Relaxed structures: P63/mmc LiO(10-10) on Fm-3m LiF(100)

2 cells of LiO(10-10) on 6 of LiF(100), with [1-210] along [01-3]; the film is strained by +4.6% and −3.8% in the plane and +0.0% along its normal. The learned potential PET-MAD placed the film on the substrate, for up to three pairs of terminations. DFT then relaxed up to 6 Å on each side of the interface, with the rest of the substrate held and the rest of the film rigid, and the same atoms of each slab alone.

The interface (54 F, 102 Li and 48 O atoms), relaxed in r2SCAN+rVV10:
204
Lattice="2.8046 5.6093 0 -5.6093 5.6093 0 0 0 48" pbc="T T F"
F -1.398 1.402 6.765
Li -2.803 2.803 6.847
Li 0.001 2.803 6.847
F -4.202 4.207 6.765
F -1.398 4.207 6.765
F 1.407 4.207 6.765
Li -5.608 5.607 6.847
Li -2.803 5.607 6.847
Li 0.001 5.607 6.847
F -4.202 7.011 6.765
F -1.398 7.011 6.765
Li -2.803 8.412 6.847
Li -1.398 1.404 8.781
F -2.802 2.804 8.792
F 0.003 2.804 8.792
Li -4.203 4.209 8.781
Li -1.398 4.209 8.781
Li 1.407 4.209 8.781
F -5.607 5.609 8.792
F -2.802 5.609 8.792
F 0.003 5.609 8.792
Li -4.203 7.013 8.781
Li -1.398 7.013 8.781
F -2.802 8.413 8.792
Li 0 0 10.781
F -1.402 1.402 10.781
Li -2.805 2.805 10.781
Li 0 2.805 10.781
F -4.207 4.207 10.781
F -1.402 4.207 10.781
F 1.402 4.207 10.781
Li -2.805 5.609 10.781
Li 0 5.609 10.781
F -4.207 7.012 10.781
F -1.402 7.012 10.781
Li -2.805 8.414 10.781
F 0 0 12.764
Li -1.402 1.402 12.764
F -2.805 2.805 12.764
F 0 2.805 12.764
Li -4.207 4.207 12.764
Li -1.402 4.207 12.764
Li 1.402 4.207 12.764
F -2.805 5.609 12.764
F 0 5.609 12.764
Li -4.207 7.012 12.764
Li -1.402 7.012 12.764
F -2.805 8.414 12.764
Li 0 0 14.747
F -1.402 1.402 14.747
Li -2.805 2.805 14.747
Li 0 2.805 14.747
F -4.207 4.207 14.747
F -1.402 4.207 14.747
F 1.402 4.207 14.747
Li -2.805 5.609 14.747
Li 0 5.609 14.747
F -4.207 7.012 14.747
F -1.402 7.012 14.747
Li -2.805 8.414 14.747
F 0 0 16.73
Li -1.402 1.402 16.73
F -2.805 2.805 16.73
F 0 2.805 16.73
Li -4.207 4.207 16.73
Li -1.402 4.207 16.73
Li 1.402 4.207 16.73
F -2.805 5.609 16.73
F 0 5.609 16.73
Li -4.207 7.012 16.73
Li -1.402 7.012 16.73
F -2.805 8.414 16.73
Li 0.001 0.001 18.723
Li -0.001 2.804 18.721
F -4.206 4.206 18.722
F -1.405 4.204 18.722
F 1.403 4.21 18.725
Li -2.806 5.609 18.716
Li -0.003 5.608 18.723
F -4.205 7.014 18.722
F -1.404 7.012 18.722
F 1.401 7.009 18.725
Li -2.806 8.417 18.721
Li -0.002 8.41 18.721
F 0 2.804 20.699
Li -1.406 4.19 20.721
Li 1.404 4.213 20.725
F -5.602 5.605 20.723
F -2.805 5.609 20.7
F -0.008 5.614 20.722
Li -4.206 7.027 20.721
Li -1.411 7.018 20.717
Li 1.397 7.005 20.725
F -2.792 8.431 20.728
F -0.014 8.397 20.729
Li -1.397 9.809 20.716
Li -2.804 5.605 22.617
Li -0.005 0.054 22.698
Li -0.002 2.804 22.668
F -1.396 4.172 22.67
F 1.407 4.229 22.728
Li 0.002 5.555 22.697
F -4.214 7.046 22.671
F 1.396 6.991 22.729
Li 0.046 8.332 22.749
Li -2.855 8.495 22.748
F -4.148 4.227 22.778
F -1.465 6.989 22.779
Li -3.627 4.247 24.639
Li -2.018 6.967 24.64
O -2.133 5.271 25.38
O -3.518 5.943 25.386
O -0.706 8.117 25.362
O -2.132 8.706 25.358
Li -1.76 3.49 26.337
Li -3.889 7.723 26.34
Li -0.306 6.297 26.389
Li -2.53 10.528 26.387
O -0.029 1.105 27.101
O -1.427 1.696 27.108
O 1.391 3.909 27.107
O -0.007 4.501 27.101
Li -2.823 5.607 27.165
Li -1.421 8.412 27.163
Li -0.02 2.803 27.995
O -2.829 3.895 28.046
O -4.225 4.512 28.043
Li 1.385 5.607 28.017
O -1.419 6.702 28.044
O -2.814 7.319 28.045
Li -1.052 4.902 28.932
Li -4.6 6.309 28.932
Li 0.353 7.713 28.937
Li -3.203 9.107 28.937
O 0.681 2.497 29.819
O -0.716 3.109 29.82
Li -3.528 4.205 29.826
O 2.084 5.301 29.825
O 0.686 5.914 29.826
Li -2.121 7.009 29.826
Li -0.72 1.401 30.72
Li 0.682 4.205 30.72
O -2.111 5.332 30.717
O -3.535 5.882 30.714
O -0.709 8.136 30.717
O -2.132 8.687 30.714
Li -1.773 3.503 31.612
Li -0.37 6.308 31.612
Li -3.875 7.71 31.611
Li -2.473 10.514 31.611
O -0.008 1.126 32.508
O -1.431 1.674 32.508
O 1.394 3.93 32.508
O -0.029 4.479 32.508
Li -2.824 5.607 32.504
Li -1.421 8.412 32.504
Li -0.019 2.803 33.405
O -2.812 3.93 33.403
O -4.236 4.48 33.4
Li 1.383 5.607 33.405
O -1.41 6.734 33.403
O -2.833 7.284 33.4
Li -1.071 4.905 34.298
Li -4.577 6.307 34.296
Li 0.331 7.71 34.298
Li -3.174 9.112 34.296
O 0.693 2.528 35.194
O -0.73 3.076 35.193
Li -3.525 4.205 35.189
O 2.095 5.333 35.194
O 0.672 5.881 35.193
Li -2.122 7.009 35.189
Li -0.72 1.401 36.091
Li 0.682 4.205 36.091
O -2.111 5.332 36.088
O -3.535 5.882 36.085
O -0.709 8.136 36.088
O -2.132 8.687 36.085
Li -1.798 3.519 36.971
Li -0.396 6.324 36.971
Li -3.854 7.693 36.97
Li -2.451 10.498 36.97
O -0.024 1.085 37.862
O -1.413 1.711 37.861
O 1.378 3.89 37.862
O -0.01 4.516 37.861
Li -2.824 5.609 37.894
Li -1.422 8.414 37.894
Li -0.021 2.801 38.728
Li 1.381 5.606 38.728
O -2.816 3.918 38.788
O -4.226 4.492 38.785
O -1.413 6.722 38.788
O -2.823 7.297 38.785
Li -1.106 4.933 39.537
Li -4.552 6.273 39.541
Li 0.296 7.737 39.537
Li -3.15 9.078 39.541
O 0.682 2.474 40.517
O -0.712 3.134 40.52
O 2.085 5.279 40.517
O 0.69 5.939 40.52
Li -0.717 1.403 41.222
Li 0.686 4.208 41.222

The strained slab of P63/mmc LiO(10-10) alone (48 Li and 48 O atoms), relaxed in r2SCAN+rVV10:
96
Lattice="2.8046 5.6093 0 -5.6093 5.6093 0 0 0 30.24" pbc="T T F"
Li -3.524 4.204 6.826
Li -2.12 7.008 6.826
O -2.124 5.278 7.53
O -3.521 5.935 7.529
O -0.722 8.083 7.53
O -2.119 8.74 7.529
Li -1.724 3.481 8.535
Li -0.32 6.286 8.536
Li -3.923 7.73 8.535
Li -2.522 10.534 8.536
O -0.02 1.105 9.281
O -1.42 1.691 9.282
O 1.383 3.91 9.282
O -0.017 4.496 9.282
Li -2.823 5.606 9.322
Li -1.421 8.411 9.323
Li -0.019 2.801 10.185
O -2.827 3.893 10.207
O -4.221 4.514 10.205
Li 1.383 5.606 10.186
O -1.425 6.698 10.207
O -2.819 7.319 10.205
Li -1.051 4.904 11.1
Li -4.598 6.307 11.099
Li 0.352 7.709 11.1
Li -3.197 9.111 11.1
O 0.679 2.495 11.99
O -0.718 3.108 11.99
Li -3.526 4.203 11.988
O 2.082 5.299 11.99
O 0.685 5.912 11.991
Li -2.123 7.008 11.988
Li -0.721 1.4 12.881
Li 0.681 4.204 12.881
O -2.112 5.331 12.879
O -3.536 5.881 12.876
O -0.71 8.136 12.879
O -2.133 8.686 12.876
Li -1.774 3.502 13.774
Li -0.371 6.307 13.774
Li -3.877 7.709 13.772
Li -2.474 10.513 13.772
O -0.009 1.125 14.67
O -1.432 1.673 14.669
O 1.393 3.93 14.67
O -0.03 4.478 14.669
Li -2.825 5.606 14.665
Li -1.422 8.411 14.665
Li -0.02 2.802 15.567
O -2.814 3.929 15.564
O -4.237 4.479 15.561
Li 1.382 5.607 15.567
O -1.411 6.733 15.564
O -2.835 7.283 15.561
Li -1.073 4.904 16.459
Li -4.578 6.306 16.458
Li 0.33 7.709 16.459
Li -3.175 9.111 16.458
O 0.692 2.527 17.355
O -0.731 3.075 17.355
Li -3.526 4.204 17.351
O 2.094 5.332 17.355
O 0.671 5.88 17.355
Li -2.123 7.008 17.351
O -2.112 5.331 18.25
O -3.536 5.881 18.247
O -0.71 8.136 18.25
O -2.133 8.686 18.247
Li -0.721 1.4 18.252
Li 0.681 4.204 18.252
Li -1.8 3.518 19.132
Li -0.397 6.323 19.132
Li -3.855 7.692 19.131
Li -2.452 10.497 19.131
O -0.025 1.085 20.024
O -1.414 1.71 20.023
O 1.377 3.889 20.024
O -0.011 4.515 20.023
Li -2.825 5.608 20.056
Li -1.423 8.413 20.056
Li -0.022 2.8 20.89
O -2.817 3.917 20.95
O -4.227 4.491 20.947
Li 1.38 5.605 20.89
O -1.415 6.721 20.95
O -2.824 7.296 20.947
Li -1.107 4.932 21.699
Li -4.553 6.272 21.703
Li 0.295 7.736 21.699
Li -3.151 9.077 21.703
O 0.681 2.474 22.678
O -0.713 3.133 22.681
O 2.084 5.278 22.678
O 0.689 5.938 22.681
Li -0.718 1.402 23.383
Li 0.685 4.207 23.383
